Relaxed crystal structures

GeNb16V15O80 (Cm), relaxed in r2SCAN:
{"group": "Cm", "cell": {"a": 13.958, "b": 22.234, "c": 13.796, "beta": 120.37}, "sites": [["Ge", "2a", 0, 0, 0], ["Nb", "2a", 0.0752, 0, 0.7897], ["Nb", "2a", 0.2313, 0, 0.2824], ["Nb", "2a", 0.5785, 0, 0.7861], ["Nb", "2a", 0.733, 0, 0.2854], ["Nb", "4b", 0.0811, 0.2535, 0.7875], ["Nb", "4b", 0.135, 0.1237, 0.4039], ["Nb", "4b", 0.1364, 0.375, 0.4047], ["Nb", "4b", 0.2336, 0.2493, 0.2875], ["Nb", "4b", 0.2914, 0.1252, 0.9032], ["Nb", "4b", 0.3015, 0.3784, 0.909], ["V", "2a", 0.0257, 0, 0.5003], ["V", "2a", 0.4971, 0, 0.9983], ["V", "2a", 0.5253, 0, 0.4979], ["V", "4b", 0.0263, 0.25, 0.499], ["V", "4b", 0.3425, 0.3747, 0.191], ["V", "4b", 0.3436, 0.1251, 0.1909], ["V", "4b", 0.3726, 0.125, 0.6905], ["V", "4b", 0.3732, 0.3738, 0.691], ["V", "4b", 0.4979, 0.2491, 0.9993], ["O", "2a", 0.0645, 0, 0.6392], ["O", "2a", 0.0674, 0, 0.9236], ["O", "2a", 0.0972, 0, 0.1425], ["O", "2a", 0.3845, 0, 0.4215], ["O", "2a", 0.5625, 0, 0.9215], ["O", "2a", 0.5681, 0, 0.6399], ["O", "2a", 0.5958, 0, 0.1401], ["O", "2a", 0.8835, 0, 0.4208], ["O", "4b", 0.0618, 0.2504, 0.9213], ["O", "4b", 0.0705, 0.2498, 0.6407], ["O", "4b", 0.0736, 0.1879, 0.4667], ["O", "4b", 0.0754, 0.0624, 0.4699], ["O", "4b", 0.0749, 0.3122, 0.4678], ["O", "4b", 0.0746, 0.4377, 0.4674], ["O", "4b", 0.0978, 0.2501, 0.1404], ["O", "4b", 0.1837, 0.1871, 0.3445], ["O", "4b", 0.1843, 0.3123, 0.3446], ["O", "4b", 0.1844, 0.4375, 0.3446], ["O", "4b", 0.1855, 0.1876, 0.8458], ["O", "4b", 0.185, 0.4372, 0.8444], ["O", "4b", 0.1861, 0.0623, 0.3468], ["O", "4b", 0.1856, 0.0624, 0.8422], ["O", "4b", 0.1863, 0.3132, 0.8448], ["O", "4b", 0.2724, 0.1253, 0.5496], ["O", "4b", 0.2732, 0.3745, 0.5487], ["O", "4b", 0.2926, 0.437, 0.2203], ["O", "4b", 0.2955, 0.063, 0.223], ["O", "4b", 0.2949, 0.1873, 0.2217], ["O", "4b", 0.2963, 0.3127, 0.2244], ["O", "4b", 0.299, 0.3735, 0.0493], ["O", "4b", 0.3003, 0.1244, 0.0491], ["O", "4b", 0.3083, 0.3729, 0.7681], ["O", "4b", 0.3087, 0.126, 0.7683], ["O", "4b", 0.384, 0.2492, 0.4235], ["O", "4b", 0.4164, 0.3106, 0.9689], ["O", "4b", 0.4172, 0.0618, 0.9675], ["O", "4b", 0.4171, 0.4366, 0.9681], ["O", "4b", 0.4196, 0.1866, 0.97], ["O", "4b", 0.4516, 0.0628, 0.7211], ["O", "4b", 0.4526, 0.1872, 0.7201], ["O", "4b", 0.4533, 0.3129, 0.7208], ["O", "4b", 0.453, 0.4366, 0.7235], ["O", "4b", 0.4853, 0.1254, 0.267], ["O", "4b", 0.4849, 0.3761, 0.2673]]}

Nb16V15O76(SeO4) (Cm), relaxed in r2SCAN:
{"group": "Cm", "cell": {"a": 13.951, "b": 22.224, "c": 13.756, "beta": 120.18}, "sites": [["Nb", "2a", 0, 0, 0], ["Nb", "2a", 0.1554, 0, 0.4991], ["Nb", "2a", 0.4986, 0, 0.0013], ["Nb", "2a", 0.6567, 0, 0.5037], ["Nb", "4b", 0.057, 0.1251, 0.6168], ["Nb", "4b", 0.0608, 0.3718, 0.6163], ["Nb", "4b", 0.1595, 0.2473, 0.4979], ["Nb", "4b", 0.2136, 0.3747, 0.1182], ["Nb", "4b", 0.215, 0.1249, 0.1172], ["Nb", "4b", 0.4989, 0.2505, 0.9999], ["V", "2a", 0.4206, 0, 0.2148], ["V", "2a", 0.9192, 0, 0.214], ["V", "2a", 0.9488, 0, 0.7128], ["V", "4b", 0.2664, 0.3755, 0.4058], ["V", "4b", 0.2694, 0.1235, 0.4061], ["V", "4b", 0.2964, 0.1246, 0.903], ["V", "4b", 0.2955, 0.3753, 0.9047], ["V", "4b", 0.4183, 0.2501, 0.2144], ["V", "4b", 0.4488, 0.2496, 0.713], ["Se", "2a", 0.4455, 0, 0.7118], ["O", "2a", 0.0239, 0, 0.3574], ["O", "2a", 0.3102, 0, 0.6576], ["O", "2a", 0.4823, 0, 0.1306], ["O", "2a", 0.5034, 0, 0.8497], ["O", "2a", 0.5223, 0, 0.3541], ["O", "2a", 0.8068, 0, 0.6392], ["O", "2a", 0.9822, 0, 0.1348], ["O", "2a", 0.9931, 0, 0.8546], ["O", "4b", 0.0213, 0.2508, 0.3549], ["O", "4b", 0.1054, 0.4382, 0.5603], ["O", "4b", 0.1069, 0.188, 0.5581], ["O", "4b", 0.1069, 0.3122, 0.0602], ["O", "4b", 0.1067, 0.4377, 0.0554], ["O", "4b", 0.1079, 0.0623, 0.0589], ["O", "4b", 0.1077, 0.1871, 0.0596], ["O", "4b", 0.1107, 0.0629, 0.5608], ["O", "4b", 0.1115, 0.3128, 0.5612], ["O", "4b", 0.1919, 0.377, 0.7645], ["O", "4b", 0.1935, 0.1263, 0.7637], ["O", "4b", 0.2182, 0.1864, 0.436], ["O", "4b", 0.2191, 0.4368, 0.44], ["O", "4b", 0.2202, 0.3124, 0.4378], ["O", "4b", 0.2199, 0.3768, 0.2631], ["O", "4b", 0.2224, 0.1221, 0.2643], ["O", "4b", 0.2284, 0.0612, 0.4462], ["O", "4b", 0.2352, 0.3739, 0.9866], ["O", "4b", 0.2362, 0.1232, 0.9856], ["O", "4b", 0.3072, 0.2492, 0.6381], ["O", "4b", 0.3393, 0.1878, 0.1853], ["O", "4b", 0.3395, 0.3121, 0.1879], ["O", "4b", 0.3405, 0.4382, 0.1856], ["O", "4b", 0.3419, 0.0618, 0.1861], ["O", "4b", 0.3741, 0.313, 0.9304], ["O", "4b", 0.3753, 0.1869, 0.9333], ["O", "4b", 0.3751, 0.4372, 0.9346], ["O", "4b", 0.3757, 0.0624, 0.9269], ["O", "4b", 0.4088, 0.3759, 0.4794], ["O", "4b", 0.4099, 0.1268, 0.4781], ["O", "4b", 0.4793, 0.2512, 0.1326], ["O", "4b", 0.484, 0.061, 0.6756], ["O", "4b", 0.494, 0.2501, 0.8551], ["O", "4b", 0.4958, 0.1866, 0.6812], ["O", "4b", 0.4957, 0.3116, 0.6791], ["O", "4b", 0.4965, 0.4376, 0.6805]]}

Nb16V15IO80 (Cm), relaxed in r2SCAN:
{"group": "Cm", "cell": {"a": 13.778, "b": 22.393, "c": 13.649, "beta": 119.63}, "sites": [["Nb", "2a", 0, 0, 0], ["Nb", "2a", 0.1508, 0, 0.5134], ["Nb", "2a", 0.489, 0, 0.0102], ["Nb", "2a", 0.6484, 0, 0.5101], ["Nb", "4b", 0.0941, 0.3756, 0.8964], ["Nb", "4b", 0.0969, 0.1285, 0.8856], ["Nb", "4b", 0.1503, 0.2501, 0.5105], ["Nb", "4b", 0.4347, 0.1254, 0.3919], ["Nb", "4b", 0.4363, 0.3752, 0.3881], ["Nb", "4b", 0.4933, 0.2519, 0.0076], ["V", "2a", 0.2287, 0, 0.2953], ["V", "2a", 0.7051, 0, 0.7988], ["V", "2a", 0.7303, 0, 0.2934], ["V", "4b", 0.2012, 0.2562, 0.7977], ["V", "4b", 0.2324, 0.2507, 0.2943], ["V", "4b", 0.3525, 0.3749, 0.6035], ["V", "4b", 0.3529, 0.1243, 0.6095], ["V", "4b", 0.3822, 0.1259, 0.1037], ["V", "4b", 0.3865, 0.3763, 0.1015], ["I", "2a", 0.1867, 0, 0.8115], ["O", "2a", 0.1282, 0, 0.1538], ["O", "2a", 0.1376, 0, 0.6616], ["O", "2a", 0.1687, 0, 0.3828], ["O", "2a", 0.3345, 0, 0.8571], ["O", "2a", 0.6225, 0, 0.1516], ["O", "2a", 0.6546, 0, 0.6545], ["O", "2a", 0.6685, 0, 0.3748], ["O", "2a", 0.8504, 0, 0.8683], ["O", "4b", 0.0318, 0.1839, 0.9509], ["O", "4b", 0.0358, 0.437, 0.9488], ["O", "4b", 0.0412, 0.3127, 0.4524], ["O", "4b", 0.0414, 0.4377, 0.4504], ["O", "4b", 0.0427, 0.0622, 0.4558], ["O", "4b", 0.0431, 0.1874, 0.4462], ["O", "4b", 0.052, 0.3091, 0.9504], ["O", "4b", 0.0592, 0.0591, 0.9413], ["O", "4b", 0.1303, 0.2471, 0.155], ["O", "4b", 0.1337, 0.205, 0.831], ["O", "4b", 0.1536, 0.2508, 0.6541], ["O", "4b", 0.1568, 0.4398, 0.8327], ["O", "4b", 0.1707, 0.2539, 0.3766], ["O", "4b", 0.1708, 0.3235, 0.83], ["O", "4b", 0.1765, 0.0881, 0.8208], ["O", "4b", 0.2412, 0.1357, 0.0316], ["O", "4b", 0.2438, 0.3809, 0.0344], ["O", "4b", 0.2737, 0.0623, 0.5888], ["O", "4b", 0.2744, 0.1869, 0.5774], ["O", "4b", 0.2743, 0.3129, 0.5786], ["O", "4b", 0.2744, 0.4372, 0.5749], ["O", "4b", 0.307, 0.0614, 0.3233], ["O", "4b", 0.3086, 0.4382, 0.3202], ["O", "4b", 0.3103, 0.1878, 0.3274], ["O", "4b", 0.3116, 0.3124, 0.3161], ["O", "4b", 0.3422, 0.2438, 0.8734], ["O", "4b", 0.4119, 0.1212, 0.5252], ["O", "4b", 0.413, 0.3733, 0.5199], ["O", "4b", 0.4147, 0.0605, 0.0627], ["O", "4b", 0.4226, 0.3093, 0.0728], ["O", "4b", 0.4288, 0.1237, 0.2474], ["O", "4b", 0.4369, 0.3808, 0.2456], ["O", "4b", 0.4389, 0.4331, 0.0596], ["O", "4b", 0.4428, 0.1836, 0.0777], ["O", "4b", 0.4553, 0.3759, 0.7434], ["O", "4b", 0.4589, 0.127, 0.7478]]}

InNb16V15O80 (Cm), relaxed in r2SCAN:
{"group": "Cm", "cell": {"a": 13.979, "b": 22.31, "c": 13.794, "beta": 120.1}, "sites": [["In", "2a", 0, 0, 0], ["Nb", "2a", 0.0684, 0, 0.7819], ["Nb", "2a", 0.2338, 0, 0.2909], ["Nb", "2a", 0.5669, 0, 0.7757], ["Nb", "2a", 0.7232, 0, 0.2754], ["Nb", "4b", 0.0688, 0.2506, 0.7783], ["Nb", "4b", 0.1238, 0.1233, 0.3968], ["Nb", "4b", 0.1299, 0.3714, 0.3987], ["Nb", "4b", 0.225, 0.2461, 0.2773], ["Nb", "4b", 0.282, 0.1239, 0.8968], ["Nb", "4b", 0.287, 0.3769, 0.9006], ["V", "2a", 0.012, 0, 0.4875], ["V", "2a", 0.486, 0, 0.9901], ["V", "2a", 0.5268, 0, 0.4964], ["V", "4b", 0.0148, 0.2503, 0.4904], ["V", "4b", 0.3353, 0.3735, 0.1845], ["V", "4b", 0.3377, 0.1233, 0.1856], ["V", "4b", 0.3622, 0.3756, 0.6844], ["V", "4b", 0.3647, 0.1263, 0.6819], ["V", "4b", 0.4855, 0.2478, 0.9923], ["O", "2a", 0.0511, 0, 0.6238], ["O", "2a", 0.0866, 0, 0.9217], ["O", "2a", 0.1009, 0, 0.1646], ["O", "2a", 0.3886, 0, 0.4328], ["O", "2a", 0.5434, 0, 0.9057], ["O", "2a", 0.5769, 0, 0.6395], ["O", "2a", 0.5896, 0, 0.1291], ["O", "2a", 0.8706, 0, 0.4119], ["O", "4b", 0.0429, 0.2512, 0.908], ["O", "4b", 0.054, 0.1885, 0.4505], ["O", "4b", 0.0605, 0.0631, 0.4562], ["O", "4b", 0.0604, 0.2457, 0.6314], ["O", "4b", 0.07, 0.3125, 0.4627], ["O", "4b", 0.0702, 0.4384, 0.4568], ["O", "4b", 0.091, 0.2494, 0.1321], ["O", "4b", 0.1712, 0.1888, 0.3366], ["O", "4b", 0.1713, 0.3103, 0.8335], ["O", "4b", 0.1714, 0.4386, 0.3346], ["O", "4b", 0.1718, 0.4366, 0.8391], ["O", "4b", 0.1774, 0.0636, 0.8222], ["O", "4b", 0.1769, 0.1869, 0.8421], ["O", "4b", 0.1807, 0.3138, 0.3362], ["O", "4b", 0.1917, 0.0645, 0.3561], ["O", "4b", 0.2551, 0.1297, 0.5465], ["O", "4b", 0.2663, 0.3764, 0.5408], ["O", "4b", 0.2832, 0.3705, 0.0422], ["O", "4b", 0.2837, 0.4351, 0.216], ["O", "4b", 0.2852, 0.1857, 0.2135], ["O", "4b", 0.2883, 0.1194, 0.0424], ["O", "4b", 0.2934, 0.3718, 0.7574], ["O", "4b", 0.2955, 0.3115, 0.224], ["O", "4b", 0.2979, 0.062, 0.2277], ["O", "4b", 0.3128, 0.1282, 0.7704], ["O", "4b", 0.3743, 0.2444, 0.4174], ["O", "4b", 0.3991, 0.3062, 0.9608], ["O", "4b", 0.4029, 0.4282, 0.9598], ["O", "4b", 0.4071, 0.0613, 0.9641], ["O", "4b", 0.4115, 0.1849, 0.9714], ["O", "4b", 0.4411, 0.0632, 0.7034], ["O", "4b", 0.4425, 0.3152, 0.7132], ["O", "4b", 0.444, 0.1878, 0.7053], ["O", "4b", 0.4436, 0.438, 0.7224], ["O", "4b", 0.4779, 0.1279, 0.2586], ["O", "4b", 0.4775, 0.3781, 0.2544]]}

Nb16V15SbO80 (Cm), relaxed in r2SCAN:
{"group": "Cm", "cell": {"a": 13.971, "b": 22.262, "c": 13.807, "beta": 120.37}, "sites": [["Nb", "2a", 0, 0, 0], ["Nb", "2a", 0.1527, 0, 0.4903], ["Nb", "2a", 0.4958, 0, 0.9877], ["Nb", "2a", 0.6496, 0, 0.4893], ["Nb", "4b", 0.0556, 0.3748, 0.6087], ["Nb", "4b", 0.057, 0.1263, 0.6075], ["Nb", "4b", 0.1533, 0.2509, 0.4891], ["Nb", "4b", 0.2096, 0.3745, 0.1087], ["Nb", "4b", 0.2126, 0.1257, 0.1081], ["Nb", "4b", 0.4948, 0.2507, 0.9899], ["V", "2a", 0.4158, 0, 0.2005], ["V", "2a", 0.4454, 0, 0.7017], ["V", "2a", 0.9136, 0, 0.2063], ["V", "4b", 0.2615, 0.1257, 0.3951], ["V", "4b", 0.2645, 0.3758, 0.3967], ["V", "4b", 0.2914, 0.1251, 0.8951], ["V", "4b", 0.2918, 0.376, 0.8961], ["V", "4b", 0.4159, 0.2508, 0.2033], ["V", "4b", 0.4465, 0.2488, 0.7036], ["Sb", "2a", 0.9423, 0, 0.705], ["O", "2a", 0.0016, 0, 0.8594], ["O", "2a", 0.0127, 0, 0.3474], ["O", "2a", 0.3032, 0, 0.6241], ["O", "2a", 0.4785, 0, 0.1217], ["O", "2a", 0.4873, 0, 0.8432], ["O", "2a", 0.5199, 0, 0.341], ["O", "2a", 0.7893, 0, 0.6384], ["O", "2a", 0.9808, 0, 0.1307], ["O", "4b", 0.0149, 0.2515, 0.3446], ["O", "4b", 0.0964, 0.4368, 0.5417], ["O", "4b", 0.1025, 0.4373, 0.0471], ["O", "4b", 0.103, 0.312, 0.0507], ["O", "4b", 0.1041, 0.1874, 0.0483], ["O", "4b", 0.1049, 0.0625, 0.5506], ["O", "4b", 0.1049, 0.312, 0.5519], ["O", "4b", 0.1057, 0.0629, 0.0578], ["O", "4b", 0.1061, 0.1876, 0.5473], ["O", "4b", 0.1927, 0.3774, 0.754], ["O", "4b", 0.1946, 0.1274, 0.7532], ["O", "4b", 0.2107, 0.0632, 0.4233], ["O", "4b", 0.2109, 0.1882, 0.4224], ["O", "4b", 0.212, 0.3145, 0.4252], ["O", "4b", 0.2174, 0.3775, 0.2538], ["O", "4b", 0.2241, 0.1228, 0.9704], ["O", "4b", 0.2249, 0.1266, 0.2554], ["O", "4b", 0.2245, 0.4385, 0.4362], ["O", "4b", 0.2278, 0.3748, 0.9743], ["O", "4b", 0.3046, 0.2502, 0.6237], ["O", "4b", 0.3349, 0.4379, 0.1744], ["O", "4b", 0.3358, 0.3125, 0.1759], ["O", "4b", 0.3371, 0.1882, 0.1688], ["O", "4b", 0.3378, 0.0623, 0.1723], ["O", "4b", 0.3697, 0.063, 0.9227], ["O", "4b", 0.3701, 0.3135, 0.9245], ["O", "4b", 0.3715, 0.1874, 0.9305], ["O", "4b", 0.3725, 0.4375, 0.9285], ["O", "4b", 0.4029, 0.1265, 0.4752], ["O", "4b", 0.4059, 0.3716, 0.4694], ["O", "4b", 0.4812, 0.2534, 0.1268], ["O", "4b", 0.4857, 0.2501, 0.8449], ["O", "4b", 0.4925, 0.4312, 0.6702], ["O", "4b", 0.4949, 0.0617, 0.6722], ["O", "4b", 0.4952, 0.1855, 0.6769], ["O", "4b", 0.4987, 0.3087, 0.6722]]}

Nb16V15O76(AsO4) (Cm), relaxed in r2SCAN:
{"group": "Cm", "cell": {"a": 13.947, "b": 22.217, "c": 13.766, "beta": 120.28}, "sites": [["Nb", "2a", 0, 0, 0], ["Nb", "2a", 0.1572, 0, 0.505], ["Nb", "2a", 0.4966, 0, 0.9995], ["Nb", "2a", 0.6554, 0, 0.5011], ["Nb", "4b", 0.0002, 0.2488, 0], ["Nb", "4b", 0.0978, 0.3751, 0.8845], ["Nb", "4b", 0.0988, 0.1243, 0.8817], ["Nb", "4b", 0.1555, 0.25, 0.5004], ["Nb", "4b", 0.4402, 0.125, 0.3828], ["Nb", "4b", 0.441, 0.3754, 0.383], ["V", "2a", 0.2352, 0, 0.2896], ["V", "2a", 0.7077, 0, 0.7888], ["V", "2a", 0.7348, 0, 0.2862], ["V", "4b", 0.2075, 0.2504, 0.7882], ["V", "4b", 0.2363, 0.2502, 0.2875], ["V", "4b", 0.3604, 0.1251, 0.5973], ["V", "4b", 0.36, 0.3751, 0.5962], ["V", "4b", 0.3898, 0.1258, 0.0956], ["V", "4b", 0.3897, 0.3751, 0.0959], ["As", "2a", 0.2084, 0, 0.7901], ["O", "2a", 0.1336, 0, 0.149], ["O", "2a", 0.1607, 0, 0.6508], ["O", "2a", 0.1739, 0, 0.3716], ["O", "2a", 0.3475, 0, 0.8575], ["O", "2a", 0.632, 0, 0.1446], ["O", "2a", 0.6632, 0, 0.6464], ["O", "2a", 0.6722, 0, 0.3657], ["O", "2a", 0.85, 0, 0.8634], ["O", "4b", 0.0474, 0.4374, 0.9416], ["O", "4b", 0.0484, 0.0622, 0.4443], ["O", "4b", 0.0478, 0.1861, 0.9412], ["O", "4b", 0.0483, 0.1873, 0.4418], ["O", "4b", 0.0477, 0.3126, 0.4425], ["O", "4b", 0.0478, 0.4376, 0.4416], ["O", "4b", 0.0496, 0.3117, 0.942], ["O", "4b", 0.0509, 0.0622, 0.9432], ["O", "4b", 0.1369, 0.2491, 0.146], ["O", "4b", 0.1577, 0.1883, 0.8184], ["O", "4b", 0.1598, 0.4378, 0.8204], ["O", "4b", 0.1608, 0.3128, 0.8198], ["O", "4b", 0.1619, 0.062, 0.8213], ["O", "4b", 0.1641, 0.2502, 0.6462], ["O", "4b", 0.1712, 0.2509, 0.365], ["O", "4b", 0.2483, 0.1274, 0.0201], ["O", "4b", 0.2476, 0.375, 0.0213], ["O", "4b", 0.2811, 0.0629, 0.5709], ["O", "4b", 0.2814, 0.1874, 0.5657], ["O", "4b", 0.2811, 0.3128, 0.5666], ["O", "4b", 0.2808, 0.4372, 0.5664], ["O", "4b", 0.314, 0.062, 0.3175], ["O", "4b", 0.3141, 0.4379, 0.3157], ["O", "4b", 0.3154, 0.1878, 0.3189], ["O", "4b", 0.3155, 0.3123, 0.3166], ["O", "4b", 0.3496, 0.2496, 0.8642], ["O", "4b", 0.4235, 0.375, 0.5173], ["O", "4b", 0.4236, 0.1236, 0.5182], ["O", "4b", 0.4328, 0.1248, 0.2378], ["O", "4b", 0.4339, 0.0626, 0.0611], ["O", "4b", 0.4346, 0.3759, 0.2384], ["O", "4b", 0.4367, 0.437, 0.0629], ["O", "4b", 0.4376, 0.3126, 0.0649], ["O", "4b", 0.4406, 0.1873, 0.0659], ["O", "4b", 0.4609, 0.3754, 0.7374], ["O", "4b", 0.4616, 0.126, 0.7379]]}

SnNb16V15O80 (Cm), relaxed in r2SCAN:
{"group": "Cm", "cell": {"a": 13.982, "b": 22.276, "c": 13.81, "beta": 120.28}, "sites": [["Sn", "2a", 0, 0, 0], ["Nb", "2a", 0.0737, 0, 0.7835], ["Nb", "2a", 0.2343, 0, 0.2934], ["Nb", "2a", 0.5698, 0, 0.7805], ["Nb", "2a", 0.7255, 0, 0.2793], ["Nb", "4b", 0.0714, 0.2511, 0.7814], ["Nb", "4b", 0.1275, 0.1249, 0.4], ["Nb", "4b", 0.1331, 0.3744, 0.4012], ["Nb", "4b", 0.2284, 0.2485, 0.2825], ["Nb", "4b", 0.2862, 0.1253, 0.9016], ["Nb", "4b", 0.2884, 0.3762, 0.9023], ["V", "2a", 0.0167, 0, 0.492], ["V", "2a", 0.4896, 0, 0.9937], ["V", "2a", 0.5278, 0, 0.4989], ["V", "4b", 0.0198, 0.251, 0.4946], ["V", "4b", 0.3373, 0.3744, 0.1871], ["V", "4b", 0.3394, 0.1238, 0.1892], ["V", "4b", 0.3661, 0.3754, 0.6883], ["V", "4b", 0.367, 0.1259, 0.6865], ["V", "4b", 0.4904, 0.2484, 0.9958], ["O", "2a", 0.0531, 0, 0.63], ["O", "2a", 0.0839, 0, 0.9256], ["O", "2a", 0.0989, 0, 0.1587], ["O", "2a", 0.3872, 0, 0.428], ["O", "2a", 0.5519, 0, 0.914], ["O", "2a", 0.5725, 0, 0.6411], ["O", "2a", 0.59, 0, 0.1344], ["O", "2a", 0.8751, 0, 0.4133], ["O", "4b", 0.05, 0.2511, 0.9138], ["O", "4b", 0.0617, 0.1886, 0.4572], ["O", "4b", 0.0638, 0.2473, 0.6359], ["O", "4b", 0.0662, 0.0626, 0.4627], ["O", "4b", 0.0734, 0.3126, 0.4675], ["O", "4b", 0.0732, 0.4377, 0.465], ["O", "4b", 0.0939, 0.2495, 0.1362], ["O", "4b", 0.1762, 0.3112, 0.8383], ["O", "4b", 0.1766, 0.1871, 0.3397], ["O", "4b", 0.1766, 0.4368, 0.8423], ["O", "4b", 0.1776, 0.4372, 0.3381], ["O", "4b", 0.1796, 0.1872, 0.8448], ["O", "4b", 0.1806, 0.0632, 0.8298], ["O", "4b", 0.1813, 0.3117, 0.3423], ["O", "4b", 0.1896, 0.0632, 0.355], ["O", "4b", 0.2611, 0.128, 0.5488], ["O", "4b", 0.27, 0.3768, 0.545], ["O", "4b", 0.2864, 0.4367, 0.2146], ["O", "4b", 0.2886, 0.1863, 0.2168], ["O", "4b", 0.2894, 0.3709, 0.045], ["O", "4b", 0.2931, 0.1209, 0.046], ["O", "4b", 0.295, 0.0626, 0.2265], ["O", "4b", 0.2949, 0.3125, 0.2256], ["O", "4b", 0.2976, 0.372, 0.7615], ["O", "4b", 0.3104, 0.1281, 0.7704], ["O", "4b", 0.3784, 0.2454, 0.4197], ["O", "4b", 0.4058, 0.3077, 0.964], ["O", "4b", 0.408, 0.4303, 0.963], ["O", "4b", 0.4102, 0.0615, 0.965], ["O", "4b", 0.415, 0.1852, 0.9723], ["O", "4b", 0.4445, 0.063, 0.7122], ["O", "4b", 0.4463, 0.1879, 0.7117], ["O", "4b", 0.4467, 0.3146, 0.7174], ["O", "4b", 0.4469, 0.4378, 0.7266], ["O", "4b", 0.4799, 0.3779, 0.2604], ["O", "4b", 0.4809, 0.1262, 0.2649]]}

Nb16V15TeO80 (Cm), relaxed in r2SCAN:
{"group": "Cm", "cell": {"a": 13.966, "b": 22.262, "c": 13.794, "beta": 120.25}, "sites": [["Nb", "2a", 0, 0, 0], ["Nb", "2a", 0.1518, 0, 0.4985], ["Nb", "2a", 0.494, 0, 0.9932], ["Nb", "2a", 0.6489, 0, 0.4844], ["Nb", "4b", 0.0882, 0.3707, 0.8812], ["Nb", "4b", 0.0929, 0.1253, 0.8784], ["Nb", "4b", 0.1534, 0.2501, 0.497], ["Nb", "4b", 0.4364, 0.126, 0.3783], ["Nb", "4b", 0.4377, 0.3748, 0.379], ["Nb", "4b", 0.4913, 0.2536, 0.9998], ["V", "2a", 0.2014, 0, 0.7842], ["V", "2a", 0.2333, 0, 0.2861], ["V", "2a", 0.7333, 0, 0.2778], ["V", "4b", 0.2011, 0.2496, 0.7831], ["V", "4b", 0.2327, 0.2506, 0.2826], ["V", "4b", 0.3547, 0.3762, 0.5917], ["V", "4b", 0.3563, 0.1249, 0.5916], ["V", "4b", 0.3806, 0.3774, 0.0897], ["V", "4b", 0.3856, 0.1251, 0.0907], ["Te", "2a", 0.7061, 0, 0.7809], ["O", "2a", 0.1279, 0, 0.1437], ["O", "2a", 0.1591, 0, 0.6429], ["O", "2a", 0.1702, 0, 0.3646], ["O", "2a", 0.3435, 0, 0.8604], ["O", "2a", 0.6337, 0, 0.138], ["O", "2a", 0.6379, 0, 0.6296], ["O", "2a", 0.6669, 0, 0.3567], ["O", "2a", 0.8544, 0, 0.8375], ["O", "4b", 0.0387, 0.312, 0.9378], ["O", "4b", 0.0428, 0.188, 0.9363], ["O", "4b", 0.0432, 0.4373, 0.4322], ["O", "4b", 0.0432, 0.438, 0.934], ["O", "4b", 0.0445, 0.1875, 0.4358], ["O", "4b", 0.044, 0.3122, 0.4373], ["O", "4b", 0.0446, 0.0625, 0.4391], ["O", "4b", 0.0465, 0.0632, 0.9419], ["O", "4b", 0.1306, 0.2492, 0.142], ["O", "4b", 0.1509, 0.3105, 0.8155], ["O", "4b", 0.1523, 0.0619, 0.8147], ["O", "4b", 0.153, 0.1867, 0.8128], ["O", "4b", 0.1598, 0.25, 0.6417], ["O", "4b", 0.1642, 0.4322, 0.8198], ["O", "4b", 0.1706, 0.252, 0.3627], ["O", "4b", 0.2402, 0.3722, 0.0191], ["O", "4b", 0.2436, 0.125, 0.0129], ["O", "4b", 0.2741, 0.438, 0.5634], ["O", "4b", 0.2764, 0.3139, 0.5633], ["O", "4b", 0.2772, 0.063, 0.5634], ["O", "4b", 0.2769, 0.1872, 0.5607], ["O", "4b", 0.311, 0.0619, 0.3134], ["O", "4b", 0.3112, 0.1881, 0.3136], ["O", "4b", 0.3117, 0.4381, 0.3097], ["O", "4b", 0.3126, 0.3123, 0.3093], ["O", "4b", 0.3426, 0.2509, 0.8614], ["O", "4b", 0.4159, 0.376, 0.5101], ["O", "4b", 0.419, 0.4395, 0.0465], ["O", "4b", 0.4204, 0.124, 0.5132], ["O", "4b", 0.4257, 0.1252, 0.2314], ["O", "4b", 0.43, 0.3791, 0.2318], ["O", "4b", 0.4335, 0.1883, 0.0616], ["O", "4b", 0.4336, 0.315, 0.061], ["O", "4b", 0.4362, 0.0635, 0.0604], ["O", "4b", 0.4564, 0.1253, 0.7327], ["O", "4b", 0.4557, 0.3762, 0.7323]]}
